Relaxed structures from a DFT study of CaF2 (Fm-3m); fluorite-type structure, in shear on (001) along [100]

They can include metastable forms, forms that only their symmetry keeps from distorting, and reference structures, such as a clean host or a free molecule. Many lattices were held, and may come from another functional.

The crystal (CaF2), relaxed in r2SCAN with its shear strain held at 1.4% and its other strains free:
{"group": "Immm", "cell": {"a": 3.816, "b": 3.87, "c": 5.435}, "sites": [["Ca", "2a", 0, 0, 0], ["F", "4j", 0, 0.5, 0.249]]}

The crystal (CaF2), relaxed in r2SCAN with its shear strain held at 3.5% and its other strains free:
{"group": "C2/m", "cell": {"a": 5.435, "b": 5.437, "c": 3.777, "beta": 133.98}, "sites": [["Ca", "2a", 0, 0, 0], ["F", "4h", 0, 0.2524, 0.5]]}

The crystal (CaF2), relaxed in r2SCAN with its shear strain held at 7% and its other strains free:
{"group": "C2/m", "cell": {"a": 5.436, "b": 5.442, "c": 3.713, "beta": 132.91}, "sites": [["Ca", "2a", 0, 0, 0], ["F", "4h", 0, 0.2547, 0.5]]}

The crystal (CaF2), relaxed in r2SCAN with its shear strain held at 10.5% and its other strains free:
{"group": "C2/m", "cell": {"a": 5.438, "b": 5.449, "c": 3.651, "beta": 131.81}, "sites": [["Ca", "2a", 0, 0, 0], ["F", "4h", 0, 0.257, 0.5]]}

The crystal (CaF2), relaxed in r2SCAN with its shear strain held at 14% and its other strains free:
{"group": "C2/m", "cell": {"a": 5.436, "b": 5.461, "c": 3.59, "beta": 130.63}, "sites": [["Ca", "2a", 0, 0, 0], ["F", "4h", 0, 0.2591, 0.5]]}

The crystal (CaF2), relaxed in r2SCAN with its shear strain held at 17.5% and its other strains free:
{"group": "C2/m", "cell": {"a": 5.436, "b": 5.473, "c": 3.534, "beta": 129.39}, "sites": [["Ca", "2a", 0, 0, 0], ["F", "4h", 0, 0.261, 0.5]]}

The crystal (CaF2), relaxed in r2SCAN with its shear strain held at 21% and its other strains free:
{"group": "C2/m", "cell": {"a": 5.436, "b": 5.489, "c": 3.481, "beta": 128.09}, "sites": [["Ca", "2a", 0, 0, 0], ["F", "4h", 0, 0.2626, 0.5]]}

The crystal (CaF2), relaxed in r2SCAN with its shear strain held at 24.5% and its other strains free:
{"group": "C2/m", "cell": {"a": 5.436, "b": 5.502, "c": 3.434, "beta": 126.69}, "sites": [["Ca", "2a", 0, 0, 0], ["F", "4h", 0, 0.2637, 0.5]]}

The crystal (CaF2), relaxed in r2SCAN with its shear strain held at 28% and its other strains free:
{"group": "C2/m", "cell": {"a": 5.431, "b": 5.517, "c": 3.392, "beta": 125.19}, "sites": [["Ca", "2a", 0, 0, 0], ["F", "4h", 0, 0.2648, 0.5]]}

The crystal (CaF2), relaxed in r2SCAN with its shear strain held at 31.5% and its other strains free:
{"group": "C2/m", "cell": {"a": 5.424, "b": 5.533, "c": 3.355, "beta": 123.59}, "sites": [["Ca", "2a", 0, 0, 0], ["F", "4h", 0, 0.2654, 0.5]]}

The crystal (CaF2), relaxed in r2SCAN with its shear strain held at 35% and its other strains free:
{"group": "C2/m", "cell": {"a": 5.414, "b": 5.55, "c": 3.325, "beta": 121.88}, "sites": [["Ca", "2a", 0, 0, 0], ["F", "4h", 0, 0.2658, 0.5]]}

The crystal (CaF2), relaxed in r2SCAN with its shear strain held at 38.5% and its other strains free:
{"group": "C2/m", "cell": {"a": 5.403, "b": 5.566, "c": 3.301, "beta": 120.1}, "sites": [["Ca", "2a", 0, 0, 0], ["F", "4h", 0, 0.2656, 0.5]]}

The crystal (CaF2), relaxed in r2SCAN with its shear strain held at 45.5% and its other strains free:
{"group": "C2/m", "cell": {"a": 5.387, "b": 5.597, "c": 3.271, "beta": 116.45}, "sites": [["Ca", "2a", 0, 0, 0], ["F", "4h", 0, 0.2645, 0.5]]}

The crystal (CaF2), relaxed in r2SCAN with its shear strain held at 49% and its other strains free:
{"group": "C2/m", "cell": {"a": 5.381, "b": 5.615, "c": 3.262, "beta": 114.62}, "sites": [["Ca", "2a", 0, 0, 0], ["F", "4h", 0, 0.2635, 0.5]]}

The crystal (CaF2), relaxed in r2SCAN with its shear strain held at 42% and its other strains free:
{"group": "C2/m", "cell": {"a": 5.396, "b": 5.581, "c": 3.283, "beta": 118.3}, "sites": [["Ca", "2a", 0, 0, 0], ["F", "4h", 0, 0.2652, 0.5]]}

The crystal (CaF2), relaxed in PBEsol with its shear strain held at 1.4% and its other strains free:
{"group": "Immm", "cell": {"a": 3.804, "b": 3.858, "c": 5.418}, "sites": [["Ca", "2a", 0, 0, 0], ["F", "4j", 0, 0.5, 0.2491]]}

The crystal (CaF2), relaxed in PBEsol with its shear strain held at 3.5% and its other strains free:
{"group": "C2/m", "cell": {"a": 5.418, "b": 5.419, "c": 3.765, "beta": 133.98}, "sites": [["Ca", "2a", 0, 0, 0], ["F", "4h", 0, 0.2523, 0.5]]}

The crystal (CaF2), relaxed in PBEsol with its shear strain held at 7% and its other strains free:
{"group": "C2/m", "cell": {"a": 5.42, "b": 5.424, "c": 3.702, "beta": 132.92}, "sites": [["Ca", "2a", 0, 0, 0], ["F", "4h", 0, 0.2545, 0.5]]}

The crystal (CaF2), relaxed in PBEsol with its shear strain held at 10.5% and its other strains free:
{"group": "C2/m", "cell": {"a": 5.422, "b": 5.432, "c": 3.64, "beta": 131.81}, "sites": [["Ca", "2a", 0, 0, 0], ["F", "4h", 0, 0.2566, 0.5]]}

The crystal (CaF2), relaxed in PBEsol with its shear strain held at 14% and its other strains free:
{"group": "C2/m", "cell": {"a": 5.425, "b": 5.441, "c": 3.581, "beta": 130.65}, "sites": [["Ca", "2a", 0, 0, 0], ["F", "4h", 0, 0.2586, 0.5]]}

The crystal (CaF2), relaxed in PBEsol with its shear strain held at 17.5% and its other strains free:
{"group": "C2/m", "cell": {"a": 5.428, "b": 5.453, "c": 3.526, "beta": 129.44}, "sites": [["Ca", "2a", 0, 0, 0], ["F", "4h", 0, 0.2604, 0.5]]}

The crystal (CaF2), relaxed in PBEsol with its shear strain held at 21% and its other strains free:
{"group": "C2/m", "cell": {"a": 5.43, "b": 5.465, "c": 3.475, "beta": 128.14}, "sites": [["Ca", "2a", 0, 0, 0], ["F", "4h", 0, 0.2618, 0.5]]}

The crystal (CaF2), relaxed in PBEsol with its shear strain held at 24.5% and its other strains free:
{"group": "C2/m", "cell": {"a": 5.433, "b": 5.482, "c": 3.429, "beta": 126.78}, "sites": [["Ca", "2a", 0, 0, 0], ["F", "4h", 0, 0.263, 0.5]]}

The crystal (CaF2), relaxed in PBEsol with its shear strain held at 28% and its other strains free:
{"group": "C2/m", "cell": {"a": 5.434, "b": 5.496, "c": 3.389, "beta": 125.3}, "sites": [["Ca", "2a", 0, 0, 0], ["F", "4h", 0, 0.2637, 0.5]]}

The crystal (CaF2), relaxed in PBEsol with its shear strain held at 31.5% and its other strains free:
{"group": "C2/m", "cell": {"a": 5.434, "b": 5.51, "c": 3.355, "beta": 123.75}, "sites": [["Ca", "2a", 0, 0, 0], ["F", "4h", 0, 0.2641, 0.5]]}

The crystal (CaF2), relaxed in PBEsol with its shear strain held at 35% and its other strains free:
{"group": "C2/m", "cell": {"a": 5.432, "b": 5.524, "c": 3.326, "beta": 122.1}, "sites": [["Ca", "2a", 0, 0, 0], ["F", "4h", 0, 0.2642, 0.5]]}

The crystal (CaF2), relaxed in PBEsol with its shear strain held at 38.5% and its other strains free:
{"group": "C2/m", "cell": {"a": 5.429, "b": 5.542, "c": 3.304, "beta": 120.4}, "sites": [["Ca", "2a", 0, 0, 0], ["F", "4h", 0, 0.2639, 0.5]]}

The crystal (CaF2), relaxed in PBEsol with its shear strain held at 45.5% and its other strains free:
{"group": "C2/m", "cell": {"a": 5.429, "b": 5.578, "c": 3.275, "beta": 116.91}, "sites": [["Ca", "2a", 0, 0, 0], ["F", "4h", 0, 0.2622, 0.5]]}

The crystal (CaF2), relaxed in PBEsol with its shear strain held at 49% and its other strains free:
{"group": "C2/m", "cell": {"a": 5.433, "b": 5.595, "c": 3.267, "beta": 115.16}, "sites": [["Ca", "2a", 0, 0, 0], ["F", "4h", 0, 0.261, 0.5]]}

The crystal (CaF2), relaxed in PBEsol with its shear strain held at 42% and its other strains free:
{"group": "C2/m", "cell": {"a": 5.431, "b": 5.559, "c": 3.287, "beta": 118.68}, "sites": [["Ca", "2a", 0, 0, 0], ["F", "4h", 0, 0.2632, 0.5]]}

The crystal (CaF2), relaxed in RPBE with the lattice free:
{"group": "Fm-3m", "cell": {"a": 5.608}, "sites": [["Ca", "4a", 0, 0, 0], ["F", "8c", 0.25, 0.25, 0.25]]}

The crystal (CaF2), relaxed in RPBE with its shear strain held at 1.4% and its other strains free:
{"group": "Immm", "cell": {"a": 3.938, "b": 3.993, "c": 5.608}, "sites": [["Ca", "2a", 0, 0, 0], ["F", "4j", 0, 0.5, 0.2495]]}

The crystal (CaF2), relaxed in RPBE with its shear strain held at 3.5% and its other strains free:
{"group": "C2/m", "cell": {"a": 5.61, "b": 5.61, "c": 3.898, "beta": 133.98}, "sites": [["Ca", "2a", 0, 0, 0], ["F", "4h", 0, 0.2512, 0.5]]}

The crystal (CaF2), relaxed in RPBE with its shear strain held at 7% and its other strains free:
{"group": "C2/m", "cell": {"a": 5.615, "b": 5.613, "c": 3.833, "beta": 132.94}, "sites": [["Ca", "2a", 0, 0, 0], ["F", "4h", 0, 0.2524, 0.5]]}

The crystal (CaF2), relaxed in RPBE with its shear strain held at 10.5% and its other strains free:
{"group": "C2/m", "cell": {"a": 5.624, "b": 5.62, "c": 3.773, "beta": 131.86}, "sites": [["Ca", "2a", 0, 0, 0], ["F", "4h", 0, 0.2535, 0.5]]}

The crystal (CaF2), relaxed in RPBE with its shear strain held at 14% and its other strains free:
{"group": "C2/m", "cell": {"a": 5.637, "b": 5.628, "c": 3.716, "beta": 130.75}, "sites": [["Ca", "2a", 0, 0, 0], ["F", "4h", 0, 0.2545, 0.5]]}

The crystal (CaF2), relaxed in RPBE with its shear strain held at 17.5% and its other strains free:
{"group": "C2/m", "cell": {"a": 5.653, "b": 5.64, "c": 3.664, "beta": 129.61}, "sites": [["Ca", "2a", 0, 0, 0], ["F", "4h", 0, 0.2552, 0.5]]}

The crystal (CaF2), relaxed in RPBE with its shear strain held at 21% and its other strains free:
{"group": "C2/m", "cell": {"a": 5.672, "b": 5.652, "c": 3.616, "beta": 128.42}, "sites": [["Ca", "2a", 0, 0, 0], ["F", "4h", 0, 0.2557, 0.5]]}

The crystal (CaF2), relaxed in RPBE with its shear strain held at 24.5% and its other strains free:
{"group": "C2/m", "cell": {"a": 5.694, "b": 5.668, "c": 3.573, "beta": 127.19}, "sites": [["Ca", "2a", 0, 0, 0], ["F", "4h", 0, 0.2558, 0.5]]}

The crystal (CaF2), relaxed in RPBE with its shear strain held at 28% and its other strains free:
{"group": "C2/m", "cell": {"a": 5.719, "b": 5.684, "c": 3.537, "beta": 125.91}, "sites": [["Ca", "2a", 0, 0, 0], ["F", "4h", 0, 0.2558, 0.5]]}

The crystal (CaF2), relaxed in RPBE with its shear strain held at 31.5% and its other strains free:
{"group": "C2/m", "cell": {"a": 5.746, "b": 5.703, "c": 3.505, "beta": 124.59}, "sites": [["Ca", "2a", 0, 0, 0], ["F", "4h", 0, 0.2552, 0.5]]}

The crystal (CaF2), relaxed in RPBE with its shear strain held at 35% and its other strains free:
{"group": "C2/m", "cell": {"a": 5.771, "b": 5.725, "c": 3.478, "beta": 123.19}, "sites": [["Ca", "2a", 0, 0, 0], ["F", "4h", 0, 0.2546, 0.5]]}

The crystal (CaF2), relaxed in RPBE with its shear strain held at 38.5% and its other strains free:
{"group": "C2/m", "cell": {"a": 5.801, "b": 5.749, "c": 3.457, "beta": 121.78}, "sites": [["Ca", "2a", 0, 0, 0], ["F", "4h", 0, 0.2536, 0.5]]}

The crystal (CaF2), relaxed in RPBE with its shear strain held at 45.5% and its other strains free:
{"group": "C2/m", "cell": {"a": 5.861, "b": 5.801, "c": 3.427, "beta": 118.87}, "sites": [["Ca", "2a", 0, 0, 0], ["F", "4h", 0, 0.2506, 0.5]]}

The crystal (CaF2), relaxed in RPBE with its shear strain held at 49% and its other strains free:
{"group": "C2/m", "cell": {"a": 5.895, "b": 5.834, "c": 3.418, "beta": 117.41}, "sites": [["Ca", "2a", 0, 0, 0], ["F", "4h", 0, 0.2489, 0.5]]}

The crystal (CaF2), relaxed in RPBE with its shear strain held at 42% and its other strains free:
{"group": "C2/m", "cell": {"a": 5.832, "b": 5.775, "c": 3.44, "beta": 120.35}, "sites": [["Ca", "2a", 0, 0, 0], ["F", "4h", 0, 0.2521, 0.5]]}
